Relaxed surfaces of NaTaTe2 (P63/mmc)

Miller indices refer to the conventional cell with roughly a = 3.8 Å, c = 16.3 Å. A slab's termination, or an adsorbate's site, needn't be the most stable one. Unless it was free, the lattice is the bulk crystal's, which may come from another functional.

A (10-13) slab (16 Na, 16 Ta and 32 Te atoms), relaxed in r2SCAN with the first 22 atoms held:
64
Lattice="7.5851 0 0 1.8963 19.0055 0 0 0 26.1342" pbc="T T F"
Te 3.793 17 10.983
Te 7.585 17 10.983
Na 3.793 13.897 11.663
Na 7.585 13.897 11.663
Te 3.793 10.794 12.342
Te 7.585 10.794 12.342
Te 1.896 1.008 12.81
Te 5.689 1.008 12.81
Ta 1.896 17.939 12.833
Ta 5.689 17.939 12.833
Na 3.793 3.543 13.067
Na 7.585 3.543 13.067
Te 1.896 6.078 13.324
Te 5.689 6.078 13.324
Ta 3.793 8.152 13.301
Ta 7.585 8.152 13.301
Te 1.896 15.297 13.792
Te 5.689 15.297 13.792
Na 1.896 12.194 14.471
Na 5.689 12.194 14.471
Te 1.896 9.092 15.151
Te 5.689 9.092 15.151
Na 7.584 7.514 7.493
Te 1.912 9.768 7.939
Te 5.673 9.769 7.939
Te 1.897 18.93 8.063
Te 5.69 18.917 8.077
Na 1.895 16.071 8.591
Na 5.685 16.06 8.589
Te 1.9 13.228 9.379
Te 5.686 13.225 9.382
Ta 3.792 11.133 9.472
Ta 7.586 11.142 9.459
Ta 1.888 0.63 10.024
Ta 5.698 0.63 10.024
Te 3.793 2.719 10.033
Te 7.586 2.747 10.03
Na 1.931 4.998 10.231
Na 5.655 4.998 10.231
Te 7.585 7.335 10.55
Te 3.793 7.385 10.557
Ta 1.883 9.392 10.786
Ta 5.702 9.392 10.786
Ta 3.806 16.699 15.348
Ta 7.572 16.699 15.348
Te 1.896 18.706 15.577
Te 5.689 18.756 15.584
Na 1.861 2.088 15.903
Na 5.723 2.088 15.903
Te 3.792 4.339 16.104
Te 7.584 4.367 16.101
Ta 1.904 6.456 16.11
Ta 5.679 6.456 16.11
Ta 5.688 14.949 16.675
Ta 1.897 14.958 16.662
Te 3.789 12.863 16.755
Te 7.588 12.867 16.752
Na 3.794 10.021 17.543
Na 7.589 10.032 17.545
Te 3.792 7.161 18.071
Te 7.584 7.174 18.058
Te 3.777 16.323 18.195
Te 7.601 16.322 18.195
Na 5.69 18.577 18.641

A (10-13) slab (8 Na, 8 Ta and 16 Te atoms), relaxed in r2SCAN with the first 10 atoms held:
32
Lattice="3.7925 0 0 1.8963 19.0055 0 0 0 25.9002" pbc="T T F"
Te 3.793 17 10.983
Na 3.793 13.897 11.663
Te 3.793 10.794 12.342
Te 1.896 1.008 12.81
Ta 1.896 17.939 12.833
Na 3.793 3.543 13.067
Te 1.896 6.078 13.324
Ta 3.793 8.152 13.301
Te 1.896 15.297 13.792
Na 1.896 12.194 14.471
Na 3.793 7.539 7.599
Te 1.896 9.815 7.884
Te 1.896 18.906 8.063
Na 1.896 16.052 8.629
Te 1.896 13.204 9.418
Ta 3.793 11.115 9.479
Ta 1.896 0.624 10.016
Te 3.793 2.73 9.998
Na 1.896 4.948 10.374
Te 3.793 7.331 10.543
Ta 1.896 9.387 10.789
Te 1.896 9.086 15.178
Ta 3.793 16.723 15.339
Te 1.896 18.756 15.541
Te 3.793 4.309 16.039
Ta 1.896 6.426 16.108
Na 1.896 1.998 16.593
Ta 1.896 14.969 16.679
Te 3.793 12.872 16.798
Na 3.793 10.024 17.6
Te 3.793 7.133 18.054
Te 3.793 16.406 18.146

A (0001) slab (4 Na, 4 Ta and 8 Te atoms), relaxed in r2SCAN:
16
Lattice="3.7925 0 0 0 6.5688 0 0 0 31.1518" pbc="T T F"
Na 0 6.554 7.714
Te 0 2.203 9.739
Te 1.896 5.463 9.778
Ta 1.896 1.112 11.501
Ta 0 4.361 11.507
Te 0 2.187 13.28
Te 1.896 5.477 13.268
Na 1.896 3.291 15.575
Na 0 6.562 15.577
Te 1.896 1.097 17.872
Te 0 4.376 17.883
Ta 1.896 5.492 19.645
Ta 0 2.172 19.65
Te 1.896 1.081 21.413
Te 0 4.39 21.373
Na 1.896 3.299 23.438

A (10-11) slab (16 Na, 16 Ta and 32 Te atoms), relaxed in r2SCAN with the first 26 atoms held:
64
Lattice="7.5851 0 0 1.8963 16.5804 0 0 0 27.7774" pbc="T T F"
Te 3.793 9.786 11.662
Te 7.585 9.786 11.662
Te 3.793 1.388 12.198
Te 7.585 1.388 12.198
Na 1.896 7.314 12.279
Na 5.689 7.314 12.279
Te 3.793 13.241 12.36
Te 7.585 13.241 12.36
Te 3.793 4.842 12.896
Te 7.585 4.842 12.896
Ta 1.896 2.898 13.62
Ta 5.689 2.898 13.62
Na 1.896 15.279 13.889
Na 5.689 15.279 13.889
Ta 3.793 11.08 14.157
Ta 7.585 11.08 14.157
Te 1.896 9.136 14.881
Te 5.689 9.136 14.881
Te 1.896 0.737 15.418
Te 5.689 0.737 15.418
Na 3.793 6.664 15.498
Na 7.585 6.664 15.498
Te 1.896 12.59 15.579
Te 5.689 12.59 15.579
Te 1.896 4.191 16.116
Te 5.689 4.191 16.116
Te 5.449 9.988 7.294
Na 7.564 0.098 7.536
Te 1.75 10.06 8.405
Na 7.43 7.685 8.551
Ta 7.123 11.691 8.657
Te 1.827 13.576 8.741
Na 3.783 7.774 8.811
Te 1.874 2.045 8.928
Te 5.674 2.054 8.928
Te 5.647 13.928 8.987
Ta 4.02 11.671 9.076
Te 1.875 5.492 9.666
Te 5.659 5.483 9.671
Ta 3.767 3.519 10.424
Ta 7.57 3.529 10.425
Na 3.75 15.93 10.519
Na 7.596 15.923 10.507
Ta 1.735 11.684 10.892
Ta 5.843 11.763 11.024
Ta 7.431 2.215 16.753
Ta 3.954 2.294 16.885
Na 3.835 14.629 17.259
Na 7.574 14.635 17.27
Ta 5.704 10.449 17.352
Ta 1.922 10.459 17.354
Te 3.814 8.486 18.111
Te 7.615 8.495 18.107
Ta 1.669 2.307 18.702
Te 0.042 0.05 18.791
Te 3.815 11.933 18.849
Te 7.599 11.924 18.849
Te 3.861 0.402 19.036
Na 1.906 6.204 18.967
Ta 6.151 2.287 19.121
Na 5.843 6.293 19.226
Te 3.939 3.918 19.373
Na 5.71 13.88 20.242
Te 7.825 3.99 20.484

A (20-21) slab (14 Na, 14 Ta and 28 Te atoms), relaxed in r2SCAN with the first 23 atoms held:
56
Lattice="3.7925 0 0 1.8963 32.6691 0 0 0 28.2434" pbc="T T F"
Te 3.793 21.525 11.712
Te 1.896 13.33 11.984
Ta 3.793 27.856 12.352
Na 3.793 7.424 12.488
Ta 1.896 19.661 12.624
Te 1.896 1.519 12.991
Te 1.896 5.025 13.346
Na 3.793 15.509 13.305
Te 1.896 25.993 13.264
Te 1.896 29.499 13.618
Ta 1.896 11.357 13.986
Na 3.793 23.594 14.122
Ta 3.793 3.162 14.258
Te 1.896 17.688 14.625
Te 3.793 9.493 14.898
Na 3.793 31.679 14.939
Te 1.896 21.194 14.98
Te 3.793 13 15.252
Ta 1.896 27.526 15.619
Na 1.896 7.094 15.756
Ta 3.793 19.331 15.892
Te 3.793 1.189 16.259
Te 3.793 25.663 16.532
Na 1.896 0.41 8.058
Te 3.793 14.391 8.14
Te 3.793 10.635 8.386
Na 1.896 7.992 9.117
Ta 1.896 12.571 9.199
Te 3.793 30.522 9.531
Te 3.793 2.048 9.615
Na 1.896 16.298 9.632
Te 3.793 26.668 9.739
Te 3.793 5.507 10.032
Ta 1.896 28.629 10.425
Na 1.896 24.017 10.777
Ta 1.896 3.598 10.991
Ta 3.793 11.458 11.106
Te 3.793 18.031 11.34
Na 1.896 32.144 11.415
Te 1.896 9.56 11.811
Te 3.793 4.958 16.444
Te 3.793 29.195 16.866
Ta 1.896 3.059 17.138
Na 1.896 15.448 17.229
Ta 3.793 11.002 17.256
Ta 1.896 20.082 17.883
Na 1.896 23.842 18.099
Te 1.896 9.089 18.241
Te 3.793 18.035 18.385
Te 1.896 12.609 18.539
Na 1.896 30.867 18.654
Ta 3.793 1.957 19.047
Na 3.793 6.679 19.157
Te 3.793 21.71 19.214
Te 1.896 3.898 19.84
Te 1.896 0.135 20.104
